Relaxed crystal structures

TmNbO4 (C2/c), relaxed in r2SCAN:
{"group": "I2/a", "cell": {"a": 5.055, "b": 10.822, "c": 5.213, "beta": 93.81}, "sites": [["Tm", "4e", 0.25, 0.6281, 0], ["Nb", "4e", 0.25, 0.1097, 0], ["O", "8f", 0.0435, 0.0322, 0.2501], ["O", "8f", 0.5019, 0.2121, 0.1649]]}

TbNbO4 (C2/c), relaxed in r2SCAN:
{"group": "I2/a", "cell": {"a": 5.104, "b": 11.018, "c": 5.31, "beta": 93.97}, "sites": [["Tb", "4e", 0.25, 0.6284, 0], ["Nb", "4e", 0.25, 0.1081, 0], ["O", "8f", 0.0468, 0.0325, 0.2465], ["O", "8f", 0.4981, 0.2101, 0.1593]]}

TbNbO4 (P2/c), relaxed in r2SCAN:
{"group": "P2/a", "cell": {"a": 5.33, "b": 5.442, "c": 5.119, "beta": 95.73}, "sites": [["Tb", "2e", 0.25, 0.7589, 0], ["Nb", "2f", 0.25, 0.2969, 0.5], ["O", "4g", 0.4794, 0.4406, 0.2643], ["O", "4g", 0.0964, 0.0798, 0.2539]]}

TbNbO4 (I41/amd), relaxed in r2SCAN:
{"group": "I4_1/amd", "origin": 2, "cell": {"a": 7.279, "c": 6.657}, "sites": [["Tb", "4a", 0, 0.75, 0.125], ["Nb", "4b", 0, 0.25, 0.375], ["O", "16h", 0, 0.4406, 0.1928]]}
